Relaxed point defects in Ca3MoO6 (R-3)

Each is one defect in a periodic cell, named by the atoms that it adds and removes. Nearby atoms may have rearranged, and its site needn't be the most stable one. Unless it was free, the lattice is the bulk crystal's, which may come from another functional.

Mo in place of one O atom (Ca24Mo9O47, charge +6), loosely relaxed in r2SCAN:
80
Lattice="0 0 -10.9386 -9.3468 5.3964 -3.6462 9.3468 5.3964 -3.6462" pbc="T T T"
Mo -0.013 10.72 -18.136
O 0.495 9.403 -16.966
Ca -1.508 8.865 -15.912
O 3.198 8.385 -15.389
Mo 0.056 5.519 -14.662
O -5.203 4.294 -13.828
O -0.921 9.518 -13.804
O 4.103 4.222 -13.634
O 0.613 4.027 -13.517
O -1.527 5.822 -13.533
O 0.971 6.68 -13.51
O 7.681 5.694 -13.297
Ca -3.763 6.254 -13.327
Ca 2.33 8.473 -13.256
Ca -1.546 3.7 -13.054
Ca 5.41 5.652 -12.449
Ca 2.229 5.064 -12.311
Ca -7.018 5.167 -12.3
Ca -0.826 7.598 -12.285
O -5.622 6.913 -12.119
O 3.597 6.948 -12.045
O -3.095 7.914 -11.93
O 3.068 2.841 -11.702
O 0.69 9.309 -11.711
O -3.484 3.548 -11.648
O 5.671 3.656 -11.482
O -1.07 3.067 -10.872
Mo 4.43 8.158 -10.865
Mo -2.403 1.883 -10.737
O -7.728 5.23 -10.189
O 1.589 5.258 -10.089
O 5.288 6.615 -10.105
O -0.527 6.885 -10.089
O 0.878 1.273 -9.905
O -4.141 6.636 -9.797
O 3.105 8.336 -9.662
Ca 2.368 3.075 -9.567
Ca -3.252 4.617 -9.565
Ca 0.815 8.758 -9.579
Ca 6.199 4.478 -9.434
Mo -9.299 5.384 -9.1
O -2.987 2.362 -8.977
Mo 0.213 5.642 -8.886
Ca -6.158 6.244 -8.699
Ca -2.403 7.755 -8.699
Ca 3.355 6.211 -8.611
Ca -0.694 2.17 -8.459
O -5.24 4.095 -8.468
O 4.119 4.15 -8.404
O -1.011 9.729 -8.436
O -1.547 5.481 -8.218
O 0.621 3.986 -8.088
O 7.748 5.604 -8.119
O 1.108 6.849 -7.92
Mo 4.62 2.692 -7.255
O -5.694 6.796 -6.54
O -3.089 7.882 -6.536
O -0.562 1.552 -6.427
O -3.681 3.845 -6.36
O 3.756 6.768 -6.405
O 3.113 2.914 -6.13
O 5.559 3.876 -6.071
Ca 6.916 5.561 -6.118
Ca -2.301 5.677 -5.957
Ca 0.879 3.226 -5.765
Ca 1.533 7.316 -5.747
Mo -4.672 8.013 -5.485
Ca -2.335 2.315 -5.193
Ca -5.609 4.988 -5.078
O -0.544 6.811 -4.951
Ca 3.844 4.796 -4.871
O 1.57 5.232 -4.814
O -7.948 5.307 -4.798
O -1.014 4.162 -4.641
O -4.025 6.43 -4.561
O 0.99 1.255 -4.358
O 5.596 6.401 -4.326
O -3.157 2.362 -3.012
Ca 1.525 1.958 -2.267
Mo -4.716 2.814 -2.008

Mo in place of one O atom (Ca24Mo9O47, charge +8), loosely relaxed in r2SCAN:
80
Lattice="0 0 -10.9386 -9.3468 5.3964 -3.6462 9.3468 5.3964 -3.6462" pbc="T T T"
Mo 0.099 10.657 -18.088
O 0.618 9.397 -16.955
Ca -1.545 8.86 -15.899
O 3.439 8.407 -15.296
O 5.468 6.337 -15.156
Mo 0.069 5.562 -14.631
O -5.155 4.31 -13.834
O -0.92 9.555 -13.812
O 4.102 4.29 -13.574
O 0.66 4.077 -13.508
O -1.494 5.814 -13.501
O 7.696 5.762 -13.503
O 0.994 6.73 -13.527
Ca -1.474 3.625 -13.251
Ca -3.714 6.332 -13.318
Ca 2.325 8.516 -13.22
Ca 5.409 5.694 -12.419
Ca 2.246 5.096 -12.281
Ca -0.825 7.616 -12.273
Ca -6.925 5.217 -12.217
O -5.567 6.939 -12.111
O 3.608 7.003 -12.022
O -1.041 1.741 -11.89
O -3.071 7.96 -11.874
O 3.047 2.86 -11.671
O 0.668 9.327 -11.682
O -3.121 3.552 -11.568
O 5.671 3.712 -11.459
Mo -2.568 1.919 -10.885
Mo 4.377 8.206 -10.8
O -7.732 5.253 -10.163
O 1.55 5.253 -10.076
O 5.304 6.666 -10.14
O -0.559 6.858 -10.082
O 0.905 1.245 -9.842
O -4.174 6.694 -9.75
O 3.087 8.363 -9.57
Ca 0.808 8.711 -9.57
Ca 2.385 3.082 -9.531
Ca -3.321 4.721 -9.462
Ca 6.198 4.504 -9.415
O -2.848 2.469 -9.175
Mo -9.311 5.402 -9.073
Mo 0.17 5.646 -8.857
Ca 3.283 6.169 -8.701
Ca -6.197 6.309 -8.671
Ca -2.433 7.782 -8.655
Ca -0.684 2.038 -8.433
O -5.275 4.135 -8.41
O 4.124 4.178 -8.397
O -0.955 9.644 -8.32
O 0.506 3.933 -8.16
O -1.584 5.531 -8.171
O 7.73 5.626 -8.109
O 1.083 6.833 -7.892
Mo 4.632 2.749 -7.232
O -5.719 6.864 -6.523
O 3.624 6.886 -6.53
O -3.116 7.922 -6.509
O -0.6 1.564 -6.408
O -3.7 3.877 -6.346
O 3.075 2.941 -6.161
Ca 7.061 5.505 -6.087
O 5.54 3.94 -6.035
Ca -2.312 5.706 -5.918
Ca 0.832 3.252 -5.787
Ca 1.492 7.292 -5.722
Mo -4.697 8.054 -5.452
Ca -2.351 2.321 -5.201
Ca -5.605 5.066 -5.081
O -0.558 6.839 -4.93
Ca 3.779 4.694 -4.815
O 1.549 5.243 -4.832
O -7.936 5.294 -4.771
O -1.034 4.166 -4.605
O -4.034 6.478 -4.537
O 0.951 1.283 -4.338
O -3.193 2.266 -2.936
Ca 1.466 1.982 -2.229
Mo -4.772 2.767 -2.122

Mo in place of one O atom (Ca24Mo9O47, charge +3, atomic moments summing to 0.9 μB), loosely relaxed in r2SCAN:
80
Lattice="0 0 -10.9386 -9.3468 5.3964 -3.6462 9.3468 5.3964 -3.6462" pbc="T T T"
O 0.611 9.347 -16.956
Ca -1.459 8.856 -15.94
O 3.239 8.371 -15.329
O 5.879 6.757 -15.131
O 4.068 4.217 -13.768
O -0.94 9.493 -13.807
O -1.529 5.815 -13.609
O 0.607 4.008 -13.529
O 0.974 6.667 -13.521
O 7.68 5.424 -13.377
Ca -3.822 6.104 -13.285
Ca 2.373 8.446 -13.186
Mo -4.668 2.924 -12.913
Ca -1.538 3.737 -12.876
Ca 5.462 5.795 -12.916
Mo 0.036 10.757 -12.741
Ca 2.299 5.045 -12.359
Ca -7.097 5.15 -12.295
Ca -0.851 7.592 -12.324
O -5.675 6.897 -12.132
O -3.637 4.15 -11.953
O 3.652 6.882 -12.028
O -3.128 7.889 -12.026
O 3.071 2.89 -11.709
O 5.666 3.841 -11.654
O 0.669 9.255 -11.727
Mo 4.666 8.097 -10.944
Mo -1.661 1.613 -10.83
O -1.253 3.422 -10.55
O -7.717 5.192 -10.158
O 1.516 5.179 -10.164
O -0.555 6.848 -10.11
O 0.604 1.35 -9.946
O -4.114 6.598 -9.868
O 5.294 6.606 -9.86
Ca -3.26 4.448 -9.696
O 3.188 8.276 -9.729
Ca 2.299 3.034 -9.58
Ca 0.962 8.649 -9.633
Ca 6.156 4.501 -9.534
Mo 0.209 5.59 -8.924
Ca -2.399 7.707 -8.76
Ca -6.12 6.225 -8.693
Ca 3.418 6.277 -8.59
O -0.947 9.569 -8.564
O -3.144 2.455 -8.414
O -5.241 4.121 -8.426
O 4.081 4.118 -8.435
Ca -0.875 2.426 -8.339
O -1.543 5.389 -8.224
O 7.745 5.577 -8.115
O 0.701 4.001 -8.013
O 1.109 6.809 -7.97
Mo 0.027 10.579 -7.354
Mo 4.632 2.68 -7.301
O -5.698 6.834 -6.55
O -3.093 7.839 -6.587
O -0.533 1.52 -6.429
O 3.847 6.742 -6.339
O -3.701 3.898 -6.176
O 3.148 2.892 -6.126
O 5.595 3.874 -6.134
Ca 6.917 5.651 -6.091
Ca -2.31 5.685 -5.951
Ca 1.602 7.304 -5.772
Ca 0.929 3.179 -5.73
Mo -4.666 8.058 -5.5
Ca -5.536 4.924 -5.185
Ca -2.323 2.323 -5.139
Ca 3.86 4.817 -4.976
O -0.502 6.789 -4.996
O -7.805 5.197 -4.823
O 1.605 5.21 -4.818
O -0.955 4.156 -4.725
O -4.045 6.528 -4.519
O 0.999 1.207 -4.337
Mo 0.062 5.495 -3.744
O -3.142 2.481 -3.011
O -5.398 4.219 -2.99
Ca 1.486 1.899 -2.215

Mo in place of one O atom (Ca24Mo9O47, charge +5, atomic moments summing to 0.7 μB), loosely relaxed in r2SCAN:
80
Lattice="0 0 -10.9386 -9.3468 5.3964 -3.6462 9.3468 5.3964 -3.6462" pbc="T T T"
Mo 0.005 10.755 -18.188
O 0.482 9.419 -16.982
Ca -1.5 8.89 -15.929
O 3.131 8.391 -15.424
O 5.561 6.39 -15.214
O -5.251 4.313 -13.847
O -0.923 9.514 -13.807
O 4.102 4.201 -13.653
O 0.599 3.98 -13.499
O -1.536 5.743 -13.496
O 0.951 6.649 -13.497
O 7.67 5.709 -13.299
Ca -3.772 6.204 -13.32
Ca 2.326 8.451 -13.272
Ca -1.508 3.64 -12.847
Ca 5.404 5.645 -12.464
Ca 2.235 5.045 -12.336
Ca -7.051 5.171 -12.323
Ca -0.828 7.585 -12.3
O -5.621 6.907 -12.108
O 3.586 6.921 -12.059
O -3.092 7.898 -11.959
O 3.077 2.833 -11.706
O -3.566 3.552 -11.662
O 0.686 9.297 -11.721
O 5.677 3.656 -11.488
Mo 4.515 8.151 -10.96
Mo -2.424 1.833 -10.693
O -1.277 3.294 -10.536
O -7.729 5.22 -10.197
O 1.575 5.23 -10.118
O 5.312 6.6 -10.1
O -0.531 6.879 -10.096
O 0.858 1.316 -9.929
O -4.105 6.641 -9.808
O 3.154 8.326 -9.747
Ca 2.381 3.075 -9.561
Ca -3.179 4.593 -9.581
Ca 0.856 8.741 -9.591
Ca 6.204 4.48 -9.437
Mo -9.297 5.382 -9.107
Mo 0.227 5.636 -8.893
O -3.104 2.405 -8.831
Ca -6.134 6.235 -8.727
Ca 3.385 6.239 -8.651
Ca -2.384 7.778 -8.707
O -5.236 4.102 -8.515
O -0.988 9.718 -8.464
Ca -0.74 2.229 -8.443
O 4.124 4.152 -8.412
O -1.517 5.518 -8.178
O 0.648 4 -8.059
O 7.757 5.608 -8.113
O 1.135 6.858 -7.957
Mo 4.643 2.697 -7.26
O -5.661 6.783 -6.559
O -3.073 7.885 -6.539
O -0.555 1.548 -6.427
O 3.74 6.767 -6.416
O -3.68 3.863 -6.344
O 3.134 2.913 -6.13
O 5.58 3.899 -6.099
Ca 6.935 5.611 -6.103
Ca -2.3 5.69 -5.954
Ca 0.901 3.214 -5.769
Ca 1.499 7.302 -5.756
Mo -4.663 8.005 -5.481
Ca -2.334 2.323 -5.183
Ca -5.566 4.948 -5.127
Ca 3.844 4.812 -4.894
O -0.566 6.813 -4.899
O 1.559 5.218 -4.789
O -7.909 5.299 -4.816
O -0.993 4.157 -4.69
O -4.021 6.426 -4.556
O 1.018 1.242 -4.371
Mo 0.022 5.476 -3.708
O -3.186 2.407 -3.019
Ca 1.561 1.936 -2.297
Mo -4.744 2.838 -2.022

Mo in place of one O atom (Ca24Mo9O47, charge +7, atomic moments summing to 0.9 μB), loosely relaxed in r2SCAN:
80
Lattice="0 0 -10.9386 -9.3468 5.3964 -3.6462 9.3468 5.3964 -3.6462" pbc="T T T"
Mo 0.083 10.659 -18.116
O 0.586 9.387 -16.977
Ca -1.536 8.86 -15.91
O 5.457 6.433 -15.265
O 3.289 8.405 -15.33
Mo 0.055 5.544 -14.608
O -5.163 4.313 -13.776
O -0.913 9.558 -13.821
O 4.089 4.267 -13.609
O 0.635 4.07 -13.47
O 7.715 5.702 -13.476
O -1.505 5.799 -13.479
O 0.98 6.721 -13.499
Ca -3.734 6.259 -13.279
Ca -1.519 3.596 -13.205
Ca 2.323 8.517 -13.233
Ca 5.415 5.705 -12.495
Ca 2.247 5.1 -12.276
Ca -0.835 7.617 -12.273
Ca -6.936 5.187 -12.242
O -5.589 6.945 -12.094
O 3.621 7.007 -12.05
O -0.994 1.678 -11.911
O -3.088 7.953 -11.906
O 3.048 2.878 -11.673
O 0.671 9.322 -11.69
O -3.289 3.545 -11.643
O 5.669 3.743 -11.498
Mo -2.511 1.927 -10.83
Mo 4.395 8.205 -10.817
O -7.728 5.27 -10.161
O 5.322 6.672 -10.168
O 1.577 5.27 -10.053
O -0.539 6.862 -10.086
O 0.929 1.235 -9.858
O -4.171 6.711 -9.748
O 3.089 8.35 -9.601
Ca 0.815 8.717 -9.577
Ca 2.382 3.085 -9.533
Ca -3.313 4.728 -9.537
Ca 6.195 4.509 -9.441
O -2.787 2.531 -9.143
Mo -9.305 5.402 -9.069
Mo 0.174 5.643 -8.851
Ca -6.187 6.315 -8.658
Ca -2.42 7.79 -8.661
Ca 3.314 6.206 -8.625
Ca -0.65 2.005 -8.436
O -5.25 4.139 -8.431
O 4.124 4.186 -8.408
O -0.951 9.639 -8.365
O 0.511 3.931 -8.154
O -1.586 5.536 -8.183
O 7.731 5.617 -8.12
O 1.082 6.822 -7.868
Mo 4.628 2.757 -7.235
O -5.732 6.831 -6.489
O -3.122 7.902 -6.515
O -0.582 1.576 -6.393
O 3.666 6.813 -6.433
O -3.719 3.891 -6.319
O 3.087 2.961 -6.147
O 5.562 3.94 -6.059
Ca 7.039 5.568 -6.08
Ca -2.313 5.705 -5.918
Ca 0.846 3.257 -5.762
Ca 1.519 7.3 -5.686
Mo -4.706 8.048 -5.46
Ca -2.352 2.33 -5.211
Ca -5.585 5.026 -5.029
Ca 3.811 4.778 -4.85
O -0.562 6.829 -4.908
O 1.548 5.232 -4.791
O -7.913 5.271 -4.776
O -1.032 4.163 -4.598
O -4.028 6.496 -4.509
O 0.957 1.281 -4.325
O -3.23 2.313 -3.048
Ca 1.435 1.965 -2.194
Mo -4.737 2.764 -2.039

Mo in place of one Ca atom (Ca23Mo9O48, charge +4), loosely relaxed in r2SCAN:
80
Lattice="0 0 -10.9386 -9.3468 5.3964 -3.6462 9.3468 5.3964 -3.6462" pbc="T T T"
O 0.559 9.474 -17.089
Ca -1.461 8.975 -15.985
O -4.04 6.628 -15.368
O 5.321 6.622 -15.386
O 3.089 8.36 -15.362
O -0.915 9.522 -13.777
O -1.529 5.577 -13.466
O 0.59 3.964 -13.449
O 0.976 6.61 -13.445
O 7.837 5.903 -13.274
Ca 2.434 8.344 -13.253
Ca -3.798 5.917 -13.195
Ca 5.536 5.922 -13.201
Mo 4.678 2.729 -12.772
Mo 0.09 10.562 -12.59
Ca -1.462 3.538 -12.37
Ca -0.883 7.456 -12.355
Ca 2.329 5.048 -12.325
Ca -7.019 5.088 -12.294
O -5.631 6.875 -12.098
O -3.118 7.88 -12.083
O 3.796 6.888 -12.04
O 3.058 2.891 -11.731
O -3.662 3.987 -11.742
O 5.675 4.005 -11.731
O 0.605 9.214 -11.521
Mo -4.665 8.086 -10.968
Mo 4.502 8.125 -10.792
O -7.765 5.105 -10.093
O 1.545 5.146 -10.093
O -0.611 6.748 -10.146
O -1.046 3.667 -10.022
O -4.088 6.637 -9.832
O 5.266 6.7 -9.844
O 0.715 1.391 -9.656
O 3.06 8.319 -9.718
Ca 2.365 3.01 -9.565
Ca -3.223 4.508 -9.571
Ca 6.139 4.531 -9.564
Ca 0.809 8.536 -9.364
Mo 0.044 5.434 -8.977
Mo -0.962 2.184 -8.779
Ca -6.085 6.259 -8.722
Ca -2.453 7.745 -8.682
Ca 3.278 6.186 -8.599
O -2.77 2.448 -8.511
O 4.108 4.126 -8.468
O -5.201 4.059 -8.439
O -1.025 9.616 -8.28
O 0.455 3.693 -8.164
O 7.786 5.701 -8.192
O -1.594 5.542 -8.082
O 0.984 6.597 -7.938
O -0.687 1.746 -7.062
O -5.657 6.82 -6.55
O 3.67 6.822 -6.5
O -3.056 7.899 -6.524
O 3.15 2.911 -6.187
O -3.744 3.928 -6.221
O 5.645 3.918 -6.188
Ca 6.967 5.766 -5.958
Ca 0.888 3.236 -5.947
Ca -2.317 5.777 -5.861
Ca 1.497 7.3 -5.749
Ca -2.324 2.424 -5.106
Ca 3.818 4.878 -5.054
Ca -5.504 4.99 -5.009
O -0.928 4.19 -4.825
O 1.539 5.183 -4.801
O -7.793 5.25 -4.712
O -0.574 6.87 -4.746
O 0.901 1.307 -4.549
Mo 0.016 5.384 -3.667
O -3.075 2.499 -2.939
O -5.307 4.207 -2.885
O 4.05 4.211 -2.866
Ca 1.484 1.906 -2.344
Mo -4.647 2.725 -1.852
O -0.572 1.417 -1.173
Mo 0.034 0.041 -0.069

Mo in place of one Ca atom (Ca23Mo9O48, charge +3, atomic moments summing to 0.9 μB), loosely relaxed in r2SCAN:
80
Lattice="0 0 -10.9386 -9.3468 5.3964 -3.6462 9.3468 5.3964 -3.6462" pbc="T T T"
O 0.542 9.454 -17.079
Ca -1.472 8.969 -15.986
O -4.044 6.617 -15.379
O 5.314 6.614 -15.387
O 3.086 8.356 -15.359
O -0.925 9.516 -13.78
O 0.584 3.958 -13.447
O -1.532 5.575 -13.447
O 0.967 6.613 -13.44
O 7.81 5.887 -13.283
Ca -3.806 5.915 -13.204
Ca 5.528 5.924 -13.2
Ca 2.436 8.351 -13.232
Mo 4.673 2.718 -12.774
Mo 0.087 10.572 -12.614
Ca -1.458 3.534 -12.333
Ca 2.328 5.045 -12.332
Ca -7.025 5.085 -12.315
Ca -0.885 7.455 -12.324
O -5.641 6.877 -12.109
O 3.779 6.869 -12.056
O -3.128 7.878 -12.096
O 3.059 2.895 -11.724
O -3.669 3.987 -11.734
O 5.666 3.994 -11.728
O 0.621 9.222 -11.557
Mo -4.674 8.089 -10.976
Mo 4.633 8.107 -10.877
O -7.768 5.117 -10.115
O 1.512 5.149 -10.128
O -0.605 6.792 -10.128
O -1.07 3.615 -9.995
O -4.092 6.647 -9.843
O 5.286 6.681 -9.815
O 3.136 8.314 -9.785
O 0.706 1.384 -9.63
Ca 2.33 3.024 -9.552
Ca 6.135 4.532 -9.562
Ca -3.21 4.502 -9.549
Ca 0.867 8.562 -9.39
Mo 0.064 5.445 -8.946
Mo -0.98 2.135 -8.755
Ca -6.086 6.261 -8.726
Ca -2.422 7.755 -8.706
Ca 3.302 6.233 -8.639
O -5.214 4.086 -8.453
O 4.089 4.131 -8.473
O -2.939 2.461 -8.433
O -0.999 9.594 -8.342
O 7.791 5.689 -8.18
O 0.488 3.803 -8.096
O -1.603 5.575 -8.092
O 1.016 6.642 -7.955
O -0.689 1.723 -7.029
O -5.666 6.816 -6.551
O 3.672 6.824 -6.506
O -3.061 7.9 -6.534
O 3.144 2.914 -6.188
O -3.715 3.94 -6.196
O 5.636 3.928 -6.206
Ca 0.881 3.232 -5.928
Ca -2.315 5.774 -5.878
Ca 6.987 5.755 -5.947
Ca 1.495 7.295 -5.754
Ca -2.318 2.419 -5.099
Ca 3.815 4.881 -5.063
Ca -5.501 4.942 -5.046
O -0.93 4.194 -4.814
O 1.539 5.187 -4.787
O -7.771 5.248 -4.704
O -0.58 6.865 -4.745
O 0.907 1.303 -4.541
Mo 0.007 5.385 -3.654
O -3.063 2.497 -2.923
O -5.3 4.199 -2.89
O 4.047 4.199 -2.876
Ca 1.48 1.886 -2.32
Mo -4.644 2.723 -1.848
O -0.574 1.415 -1.164
Mo 0.024 0.034 -0.054
